Relaxed surfaces of WSi (P213)

Miller indices refer to the conventional cell with roughly a = 4.9 Å. A slab's termination, or an adsorbate's site, needn't be the most stable one. Unless it was free, the lattice is the bulk crystal's, which may come from another functional.

A (201) slab (20 Si and 20 W atoms), relaxed in r2SCAN:
40
Lattice="4.8604 0 0 0 10.8682 0 0 0 24.0967" pbc="T T F"
Si 3.017 3.816 7.432
Si 1.744 0.849 7.543
Si 4.486 9.947 7.547
Si 0.39 7.154 7.591
W 1.974 9.067 7.702
W 2.899 6.307 7.788
W 0.563 4.664 8.032
W 4.224 1.721 8.108
W 1.845 2.566 9.5
W 3.09 10.6 9.58
Si 2.896 8.043 9.733
Si 1.983 5.221 9.898
Si 4.35 3.419 9.953
W 0.485 8.929 9.962
Si 0.555 0.617 10.189
W 4.379 6.166 10.153
Si 2.911 1.562 11.653
W 1.853 6.858 11.805
W 3.019 4.119 11.881
Si 1.949 9.545 11.903
W 0.589 2.402 12.216
Si 4.379 7.844 12.194
W 4.283 10.531 12.292
Si 0.481 4.959 12.444
W 1.949 0.355 13.943
Si 2.985 5.904 13.908
Si 1.92 3.102 14.144
W 2.915 8.46 14.135
Si 4.413 1.299 14.199
Si 0.466 9.346 14.364
W 0.66 6.79 14.516
W 4.275 3.954 14.597
W 1.794 4.8 15.989
W 2.993 1.857 16.065
W 0.468 0.214 16.308
W 4.404 8.322 16.395
Si 2.056 7.442 16.549
Si 2.82 10.235 16.506
Si 4.175 5.672 16.554
Si 0.586 2.705 16.665

A (210) slab (20 Si and 20 W atoms), relaxed in r2SCAN:
40
Lattice="4.8604 0 0 0 10.8682 0 0 0 26.0329" pbc="T T F"
Si 2.871 1.464 7.712
Si 2.001 5.822 8.029
W 0.472 1.975 8.493
W 1.825 10.138 8.774
W 4.411 5.949 8.919
Si 4.283 10.613 8.993
W 2.954 3.596 9.142
Si 2.981 7.968 9.232
Si 0.466 3.869 10.067
Si 1.963 1.337 10.304
W 0.529 8.512 10.323
W 1.884 5.762 10.624
W 4.329 1.733 11.124
W 3.049 10.032 11.107
Si 4.42 6.335 11.43
Si 2.92 3.66 11.773
Si 0.523 10.37 12.138
Si 1.914 7.854 12.293
W 0.544 4.073 12.739
W 1.835 1.439 12.817
W 4.265 8.343 13.216
W 2.974 5.709 13.294
Si 4.345 1.927 13.739
Si 2.953 10.279 13.895
Si 0.49 6.121 14.259
Si 1.99 3.447 14.603
W 1.899 8.049 14.909
W 0.619 10.617 14.926
W 4.314 4.019 15.409
W 2.959 1.269 15.71
Si 4.393 8.444 15.729
Si 2.896 5.912 15.966
Si 0.551 1.813 16.801
W 0.523 6.186 16.89
Si 1.853 10.036 17.04
W 1.981 3.833 17.114
W 4.256 10.512 17.259
W 2.902 7.806 17.54
Si 4.431 3.959 18.004
Si 0.441 8.318 18.32

A (221) slab (28 Si and 28 W atoms), relaxed in r2SCAN with the first 20 atoms held:
56
Lattice="6.8736 0 0 3.4368 10.3104 0 0 0 25.7892" pbc="T T F"
W 6.095 2.917 11.129
Si 6.874 5.504 11.331
Si 4.484 9.04 11.471
W 1.718 1.352 11.571
Si 8.592 7.921 11.787
W 5.934 0.053 11.939
W 3.437 3.697 12.23
Si 4.108 6.176 12.281
W 6.095 7.5 12.749
Si 6.874 10.087 12.951
Si 7.921 3.312 13.091
W 8.592 5.934 13.192
Si 5.155 2.193 13.407
W 5.934 4.636 13.559
Si 0.671 0.448 13.901
W 3.437 8.279 13.851
W 2.658 1.772 14.369
Si 3.437 4.359 14.571
Si 7.921 7.894 14.711
W 5.155 0.206 14.812
Si 7.526 2.816 7.336
W 6.908 0.37 7.615
W 2.819 3.889 8.042
Si 3.267 6.441 8.059
Si 4.525 0.014 8.336
W 5.172 2.525 8.414
Si 5.188 9.115 8.511
W 2.415 1.276 8.66
W 6.884 4.712 9.041
Si 7.573 7.211 9.166
W 9.592 8.618 9.404
Si 6.864 0.943 9.828
Si 4.526 4.545 9.788
W 5.141 7.1 9.884
Si 1.737 3.327 10.191
W 2.472 5.695 10.399
Si 4.104 1.569 10.648
W 6.894 9.407 10.632
Si 5.169 6.773 14.983
W 5.955 9.241 15.243
W 6.915 2.527 15.471
Si 7.55 5.069 15.508
W 2.73 6.374 16.046
Si 3.368 8.955 16.11
W 5.197 4.778 16.402
Si 4.531 2.187 16.495
W 2.418 3.48 16.639
Si 1.817 1.07 16.824
W 6.779 7.214 17.031
Si 7.532 9.663 17.373
W 6.252 0.574 17.533
W 5.02 9.149 17.843
Si 6.703 3.135 17.891
Si 8.264 5.383 18.055
Si 4.522 6.608 18.053
W 9.259 7.85 18.1
